Relaxed point defects in BaSrTi2O6 (I4mm)

Each is one defect in a periodic cell, named by the atoms that it adds and removes. Nearby atoms may have rearranged, and its site needn't be the most stable one. Unless it was free, the lattice is the bulk crystal's, which may come from another functional.

Ra in place of one Ti atom (Ba6O36RaSr6Ti11, charge -2), loosely relaxed in r2SCAN:
60
Lattice="2.7871 -8.3613 -4.0103 8.3613 -2.7871 4.0103 -2.7871 -8.3613 4.0103" pbc="T T T"
O 4.244 -9.765 -2.055
O 1.364 -12.436 -1.956
Ti 2.824 -11.134 -1.907
O 7.041 -9.803 -1.93
O 1.513 -9.53 -1.862
Ti 5.658 -8.428 -1.901
Ra 2.8 -6.028 -1.649
Sr 2.831 -13.81 -0.03
O 8.459 -11.156 0.017
O 2.853 -11.065 0.002
O 5.43 -8.357 0.003
O 5.401 -13.953 0.125
Ba 0.012 -11.193 0.088
Ba 5.571 -11.177 0.092
Ba 5.648 -5.585 0.097
Ba -0.034 -5.516 0.124
Sr 2.773 -8.634 0.32
O 2.942 -5.035 0.479
O 1.93 -15.415 1.504
O 1.62 -12.541 1.84
O 6.996 -15.317 1.942
O 8.981 -9.56 1.879
O 1.463 -7.002 1.936
O 7.039 -12.652 1.954
O 1.363 -9.81 1.967
O 7.015 -7.057 1.964
Ti 5.588 -13.956 2.075
Ti 8.331 -11.198 2.136
O 6.624 -9.943 2.141
O 4.068 -9.687 2.093
Ti 0.019 -8.363 2.097
Ti 5.595 -8.427 2.122
O -1.302 -6.868 2.095
O 4.181 -6.946 2.086
Ti 8.382 -5.594 2.063
O 4.345 -15.423 2.196
O 4.289 -12.488 2.165
O -1.354 -12.261 2.186
Ti 2.776 -11.203 2.178
Ti 2.857 -5.599 2.165
O 1.303 -4.144 2.153
Ti 5.577 -2.857 2.173
O 4.288 -4.239 2.391
Sr 5.592 -16.697 3.948
O 8.183 -16.703 3.863
O 0.175 -8.541 3.916
O 8.308 -11.146 4.04
Ba -2.742 -8.395 3.982
O 5.617 -8.293 4.008
O 5.637 -13.936 4.068
O 2.651 -11.206 4.059
Sr 5.574 -11.185 4.119
Sr -0.028 -11.045 4.062
Ba 2.813 -8.381 4.095
Sr 5.609 -5.591 4.127
O 8.238 -5.518 4.058
O 4.256 -9.813 5.926
O 4.171 -12.544 5.988
O 6.895 -12.415 6.03
Ti 5.562 -8.363 6.078

Ra in place of one Ti atom (Ba6O36RaSr6Ti11), loosely relaxed in r2SCAN:
60
Lattice="2.7871 -8.3613 -4.0103 8.3613 -2.7871 4.0103 -2.7871 -8.3613 4.0103" pbc="T T T"
Ba 2.79 -8.32 -3.963
O 4.222 -9.791 -2.043
O 1.448 -12.636 -1.871
O 7.032 -9.741 -1.931
Ti 5.509 -8.272 -1.945
O 1.413 -7.271 -1.851
Ti 2.833 -11.116 -1.824
O 0.898 -3.464 -0.628
Ba 0.077 -11.052 -0.11
Sr 2.817 -14.026 -0.013
O 8.412 -11.142 -0.022
O 2.882 -10.969 -0.004
O 5.531 -8.341 0.008
Ba 5.53 -5.568 -0.026
O 5.463 -13.909 0.086
Ba 5.592 -11.116 0.071
Sr 2.79 -8.314 0.078
Ba -0.074 -5.71 0.166
O 2.881 -5.799 0.311
O 1.84 -12.561 1.718
O 7.013 -15.312 1.851
O 9.751 -12.699 1.919
O 7.114 -7.051 1.948
O 1.47 -15.375 1.95
Ti 5.588 -13.903 1.974
O 7.024 -12.624 1.973
Ti 8.347 -11.135 2.041
O 1.35 -9.835 2.04
O 7.003 -9.794 1.992
O 4.213 -9.686 2.035
O 1.386 -4.193 2.047
O 4.198 -15.326 2.059
Ra -0.397 -13.405 2.079
Ti 2.825 -11.107 2.112
Ti 0.006 -8.386 2.072
Ti 5.584 -8.301 2.067
O -1.383 -7.026 2.055
O 1.378 -7.05 2.081
Ti 2.806 -5.508 2.081
O 4.159 -4.161 2.09
Ti 5.599 -2.716 2.074
O 4.389 -12.458 2.229
O 4.316 -6.915 2.207
O 8.036 -16.827 3.755
Sr 5.396 -16.748 3.86
O 2.683 -11.173 4.011
O 8.319 -11.217 4.034
Sr 5.617 -11.065 4.014
O 0.018 -8.421 4.021
O 5.668 -8.418 3.982
Ba 2.802 -8.343 4.023
O 5.743 -14.153 4.074
Sr 5.534 -5.554 4.056
O 8.186 -5.536 4.063
Sr 0.18 -10.908 4.309
Ti 5.461 -13.803 5.874
O 4.124 -12.579 5.934
O 4.194 -9.857 5.85
O 6.897 -12.55 5.95
Ti 5.576 -8.317 6.006

Ra in place of one Ti atom (Ba6O36RaSr6Ti11, charge -1, atomic moments summing to 0.9 μB), loosely relaxed in r2SCAN:
60
Lattice="2.7871 -8.3613 -4.0103 8.3613 -2.7871 4.0103 -2.7871 -8.3613 4.0103" pbc="T T T"
O 4.267 -9.796 -2.033
O 1.359 -12.408 -1.946
Ti 2.829 -11.149 -1.897
O 7.068 -9.786 -1.917
Ti 5.627 -8.453 -1.906
O 1.584 -9.441 -1.839
Ra 2.616 -6.081 -1.736
Sr 2.844 -13.861 0.03
O 8.497 -11.189 0.038
O 2.848 -11.088 0.02
O 0 -8.351 0.034
O 5.486 -8.363 0.008
O 5.464 -13.931 0.117
Ba 0.014 -11.217 0.122
Ba 5.586 -11.184 0.086
Ba 5.614 -5.589 0.07
Sr 2.808 -2.752 0.079
Ba -0.048 -5.492 0.195
Sr 2.812 -8.637 0.342
O 2.94 -5.162 0.425
O 1.863 -15.407 1.616
O 6.99 -15.319 1.936
O 1.584 -12.565 1.92
O 8.688 -9.434 1.917
O 7.083 -12.65 2
O 1.401 -9.798 1.991
O 1.466 -6.998 1.991
O 6.992 -7.028 1.993
O 4.317 -15.392 2.122
Ti 5.581 -13.989 2.069
O 4.295 -12.499 2.144
O 6.698 -9.939 2.119
O 4.166 -9.715 2.098
Ti 0.029 -8.387 2.106
Ti 5.573 -8.354 2.128
O 4.199 -6.96 2.101
O -1.293 -6.862 2.112
Ti 8.369 -5.605 2.06
O 1.326 -4.153 2.145
O -1.352 -12.244 2.222
Ti 8.339 -11.281 2.152
Ti 2.783 -11.244 2.168
Ti 2.829 -5.6 2.155
Ti 5.595 -2.861 2.172
O 4.274 -4.215 2.32
Sr 5.557 -16.675 3.856
O 8.167 -16.691 3.858
O 0.139 -8.541 3.945
Ba -2.704 -8.431 3.941
O 5.626 -8.303 4.014
O 5.628 -13.975 4.058
O 2.695 -11.2 4.055
Sr 5.561 -11.191 4.119
Ba 2.813 -8.404 4.082
Sr 5.594 -5.601 4.095
O 8.232 -5.51 4.076
O 4.263 -9.81 5.932
O 4.187 -12.543 5.98
O 6.915 -12.418 5.995
Ti 5.564 -8.376 6.076

Ra in place of one Ti atom (Ba6O36RaSr6Ti11), loosely relaxed in HSE06:
60
Lattice="2.7871 -8.3613 -4.0103 8.3613 -2.7871 4.0103 -2.7871 -8.3613 4.0103" pbc="T T T"
Ba 2.795 -8.325 -3.971
O 4.226 -9.792 -2.035
Ti 5.498 -8.263 -1.958
O 1.442 -12.635 -1.887
O 7.038 -9.753 -1.937
O 1.4 -7.288 -1.85
Ti 2.827 -11.109 -1.818
O 0.9 -3.483 -0.643
Ba 0.078 -11.044 -0.105
Sr 2.806 -14.024 -0.022
O 8.41 -11.15 -0.018
O 2.88 -10.982 -0.013
O -0.031 -8.432 0.046
O 5.546 -8.339 0.012
Ba 5.533 -5.564 -0.018
O 5.476 -13.908 0.096
Ba 5.59 -11.107 0.07
Sr 2.78 -8.316 0.079
Ba -0.089 -5.712 0.166
O 2.88 -5.801 0.32
O 1.838 -12.549 1.737
O 7.013 -15.321 1.857
O 9.766 -12.708 1.922
O 1.471 -15.381 1.963
Ti 5.577 -13.89 1.959
O 7.029 -12.633 1.987
Ti 8.337 -11.124 2.011
O 1.366 -9.828 2.046
O 7.011 -9.807 1.995
O 4.217 -9.686 2.035
Ti -0.01 -8.377 2.046
O 7.109 -7.044 1.956
O 4.201 -15.322 2.061
Ra -0.387 -13.435 2.065
Ti 2.811 -11.099 2.12
Ti 5.564 -8.297 2.063
O -1.377 -7.033 2.053
O 1.371 -7.045 2.092
Ti 2.794 -5.492 2.069
O 1.386 -4.201 2.053
O 4.154 -4.165 2.086
O 4.393 -12.466 2.225
O 4.318 -6.927 2.204
O 8.068 -16.833 3.752
Sr 5.386 -16.727 3.847
O 2.689 -11.167 4.01
Sr 5.618 -11.06 4.016
O 0.02 -8.416 4.037
O 5.662 -8.423 3.977
Ba 2.793 -8.332 4.024
O 5.75 -14.15 4.092
O 8.223 -5.553 4.05
Sr 5.539 -5.55 4.052
Sr 0.173 -10.892 4.296
Ti 5.455 -13.802 5.873
O 4.131 -12.579 5.936
O 4.18 -9.86 5.863
O 6.908 -12.556 5.967
Ti 5.569 -8.302 6.011
Ti 2.809 -11.071 6.081

Ra in place of one Ti atom (Ba6O36RaSr6Ti11, charge -1, atomic moments summing to 0.9 μB), loosely relaxed in HSE06:
60
Lattice="2.7871 -8.3613 -4.0103 8.3613 -2.7871 4.0103 -2.7871 -8.3613 4.0103" pbc="T T T"
O 1.369 -12.396 -1.953
O 4.284 -9.792 -2.017
Ti 2.822 -11.179 -1.911
O 7.084 -9.777 -1.924
Ti 5.611 -8.47 -1.889
O 1.579 -9.434 -1.846
Ra 2.598 -6.064 -1.76
Sr 2.819 -13.889 0.033
O 8.487 -11.197 0.027
O 2.844 -11.084 0.021
O 5.53 -8.364 0.015
O 0.029 -8.346 0.03
O 5.494 -13.925 0.121
Ba 0.015 -11.219 0.117
Ba 5.58 -11.177 0.088
Ba 5.617 -5.595 0.065
Sr 2.806 -2.755 0.075
Ba -0.062 -5.502 0.186
Sr 2.791 -8.653 0.325
O 2.926 -5.183 0.428
O 1.87 -15.415 1.68
O 6.994 -15.32 1.947
O 1.596 -12.54 1.94
O 8.666 -9.449 1.908
Ti 5.575 -13.999 2.039
O 7.085 -12.643 2.019
O 1.407 -9.789 1.996
O 1.472 -6.985 2.005
O 6.99 -7.004 2.013
Ti 8.348 -5.624 2.025
O 4.342 -15.371 2.117
O 4.3 -12.497 2.138
O 6.708 -9.932 2.132
O 4.178 -9.69 2.085
Ti 0.01 -8.402 2.108
Ti 5.55 -8.357 2.136
O 4.203 -6.954 2.091
O -1.296 -6.866 2.094
Ti 2.81 -5.622 2.141
O -1.367 -12.222 2.226
Ti 8.337 -11.292 2.165
Ti 2.785 -11.244 2.163
O 1.321 -4.157 2.158
Ti 5.576 -2.883 2.187
O 4.275 -4.199 2.3
Sr 5.55 -16.684 3.842
O 8.212 -16.688 3.84
O 0.125 -8.526 3.935
O 2.728 -11.198 4.04
Ba -2.712 -8.439 3.957
O 5.62 -8.29 4.002
O 5.622 -13.968 4.077
Sr 5.55 -11.204 4.116
Ba 2.799 -8.419 4.075
Sr 5.6 -5.606 4.093
O 8.26 -5.504 4.108
O 4.273 -9.794 5.94
O 4.195 -12.528 5.997
O 6.926 -12.397 5.991
Ti 5.541 -8.398 6.077

Ra in place of one Ti atom (Ba6O36RaSr6Ti11, charge -2), loosely relaxed in HSE06:
60
Lattice="2.7871 -8.3613 -4.0103 8.3613 -2.7871 4.0103 -2.7871 -8.3613 4.0103" pbc="T T T"
O 1.378 -12.428 -1.964
O 4.255 -9.755 -2.045
Ti 2.815 -11.16 -1.916
O 7.054 -9.787 -1.926
O 1.506 -9.533 -1.866
Ti 5.638 -8.449 -1.881
Ra 2.793 -6.005 -1.681
Sr 2.824 -13.822 -0.033
O 8.451 -11.169 0.003
O 2.85 -11.062 -0.006
O 5.455 -8.352 0.004
O 5.42 -13.946 0.126
Ba 0.008 -11.193 0.085
Ba 5.562 -11.184 0.097
Ba 5.651 -5.588 0.102
Ba -0.041 -5.53 0.116
Sr 2.753 -2.697 0.065
Sr 2.759 -8.647 0.312
O 2.915 -5.07 0.479
O 1.954 -15.413 1.552
O 1.628 -12.515 1.847
O 7.008 -15.313 1.944
O 9.003 -9.592 1.867
O 7.036 -12.642 1.97
O 1.37 -9.801 1.968
O 1.462 -6.991 1.955
O 7.017 -7.037 1.976
Ti 8.368 -5.609 2.045
Ti 5.579 -13.969 2.057
O 6.631 -9.919 2.14
O 4.076 -9.665 2.08
Ti 0.001 -8.377 2.108
Ti 5.591 -8.444 2.137
O -1.296 -6.869 2.088
O 4.181 -6.929 2.088
O 4.369 -15.406 2.199
O 4.289 -12.49 2.158
O -1.364 -12.245 2.188
Ti 2.778 -11.199 2.176
Ti 8.34 -11.213 2.151
Ti 2.842 -5.628 2.153
O 1.299 -4.136 2.155
Ti 5.56 -2.875 2.188
O 4.279 -4.214 2.355
O 8.211 -16.693 3.852
O 0.158 -8.539 3.907
Sr 5.583 -16.703 3.951
O 2.67 -11.2 4.041
O 8.328 -11.142 4.035
Ba -2.751 -8.401 3.99
O 5.613 -8.286 4.002
O 5.633 -13.929 4.08
Sr 5.568 -11.2 4.117
Ba 2.801 -8.392 4.096
Sr 5.605 -5.597 4.12
O 8.257 -5.512 4.069
O 4.266 -9.794 5.932
O 4.174 -12.531 5.997
O 6.903 -12.402 6.025
Ti 5.542 -8.38 6.08
